Relaxed crystal structures

KNi2Se2 (I4/mmm), relaxed in r2SCAN+rVV10:
{"group": "I4/mmm", "cell": {"a": 3.793, "c": 13.688}, "sites": [["K", "2a", 0, 0, 0], ["Ni", "4d", 0, 0.5, 0.25], ["Se", "4e", 0, 0, 0.3556]]}

NiSe2 (Pa-3), relaxed in r2SCAN+rVV10:
{"group": "Pa-3", "cell": {"a": 5.992}, "sites": [["Ni", "4a", 0, 0, 0], ["Se", "8c", 0.3848, 0.3848, 0.3848]]}

KNiCoSe2 (C222), relaxed in r2SCAN+rVV10:
{"group": "C222", "cell": {"a": 5.334, "b": 13.653, "c": 5.57}, "sites": [["K", "2a", 0, 0, 0], ["K", "2c", 0.5, 0, 0.5], ["Ni", "4k", 0.25, 0.25, 0.7378], ["Co", "4k", 0.25, 0.25, 0.2693], ["Se", "4g", 0, 0.3504, 0], ["Se", "4h", 0, 0.1399, 0.5]]}

KLiNiSe2 (I-4m2), relaxed in r2SCAN+rVV10:
{"group": "I-4m2", "cell": {"a": 4.064, "c": 13.083}, "sites": [["K", "2a", 0, 0, 0], ["Ni", "2c", 0, 0.5, 0.25], ["Li", "2d", 0, 0.5, 0.75], ["Se", "4e", 0, 0, 0.3521]]}

NaNiSe (P4/nmm), relaxed in r2SCAN+rVV10:
{"group": "P4/nmm", "origin": 2, "cell": {"a": 3.913, "c": 6.836}, "sites": [["Ni", "2a", 0.75, 0.25, 0], ["Se", "2c", 0.25, 0.25, 0.2166], ["Na", "2c", 0.25, 0.25, 0.6582]]}

Ni3Se2 (R32), relaxed in r2SCAN+rVV10:
{"group": "R32", "cell": {"a": 5.954, "c": 7.16}, "sites": [["Ni", "9e", 0.2469, 0, 0.5], ["Se", "6c", 0, 0, 0.2408]]}

KNi4Se3 (P4/mmm), relaxed in r2SCAN+rVV10:
{"group": "P4/mmm", "cell": {"a": 3.894, "c": 9.149}, "sites": [["K", "1b", 0, 0, 0.5], ["Ni", "4i", 0, 0.5, 0.1484], ["Se", "1a", 0, 0, 0], ["Se", "2h", 0.5, 0.5, 0.289]]}

K2ZnNi3Se4 (C2), relaxed in r2SCAN+rVV10:
{"group": "C2", "cell": {"a": 13.912, "b": 5.618, "c": 5.344, "beta": 90.76}, "sites": [["K", "4c", 0.2485, 0, 0.248], ["Zn", "2a", 0, 0.7546, 0], ["Ni", "2a", 0, 0.2635, 0], ["Ni", "2b", 0, 0.278, 0.5], ["Ni", "2b", 0, 0.7163, 0.5], ["Se", "4c", 0.1022, 0.0044, 0.7368], ["Se", "4c", 0.1121, 0.4958, 0.2498]]}

Ni2CoSe2 (C2), relaxed in r2SCAN:
{"group": "C2", "cell": {"a": 5.973, "b": 6.086, "c": 4.161, "beta": 90.66}, "sites": [["Co", "2b", 0, 0.253, 0.5], ["Ni", "4c", 0.1204, 0.6259, 0.2512], ["Se", "4c", 0.2424, -0.0026, 0.2424]]}

Ni3TaSe4 (P-43m), relaxed in r2SCAN+rVV10:
{"group": "P-43m", "cell": {"a": 5.467}, "sites": [["Ta", "1a", 0, 0, 0], ["Ni", "3d", 0.5, 0, 0], ["Se", "4e", 0.2585, 0.2585, 0.2585]]}

CsNi2Se2 (I4/mmm), relaxed in r2SCAN+rVV10:
{"group": "I4/mmm", "cell": {"a": 3.866, "c": 14.794}, "sites": [["Cs", "2a", 0, 0, 0], ["Ni", "4d", 0, 0.5, 0.25], ["Se", "4e", 0, 0, 0.3452]]}

NiCoSe2 (P-4m2), relaxed in r2SCAN:
{"group": "P-4m2", "cell": {"a": 3.728, "c": 5.537}, "sites": [["Co", "1a", 0, 0, 0], ["Ni", "1b", 0.5, 0.5, 0], ["Se", "2g", 0, 0.5, 0.2551]]}

TlNiCoSe2 (I-4m2), relaxed in r2SCAN:
{"group": "I-4m2", "cell": {"a": 3.805, "c": 14.164}, "sites": [["Tl", "2a", 0, 0, 0], ["Ni", "2c", 0, 0.5, 0.25], ["Co", "2d", 0, 0.5, 0.75], ["Se", "4e", 0, 0, 0.3509]]}

KNi2Co2Se4 (I-4m2), relaxed in r2SCAN+rVV10:
{"group": "I-4m2", "cell": {"a": 3.749, "c": 24.912}, "sites": [["K", "2a", 0, 0, 0], ["Ni", "4f", 0, 0.5, 0.1402], ["Co", "4f", 0, 0.5, 0.8582], ["Se", "4e", 0, 0, 0.419], ["Se", "4e", 0, 0, 0.1978]]}

TlNiCoSe2 (P4/nmm), relaxed in r2SCAN:
{"group": "P4/nmm", "origin": 2, "cell": {"a": 3.748, "c": 14.629}, "sites": [["Ni", "2a", 0.75, 0.25, 0], ["Co", "2b", 0.75, 0.25, 0.5], ["Tl", "2c", 0.25, 0.25, 0.7508], ["Se", "2c", 0.25, 0.25, 0.1005], ["Se", "2c", 0.25, 0.25, 0.393]]}

TlNiCoSe2 (I-4m2), relaxed in r2SCAN+rVV10:
{"group": "I-4m2", "cell": {"a": 3.777, "c": 13.981}, "sites": [["Tl", "2a", 0, 0, 0], ["Ni", "2c", 0, 0.5, 0.25], ["Co", "2d", 0, 0.5, 0.75], ["Se", "4e", 0, 0, 0.3526]]}
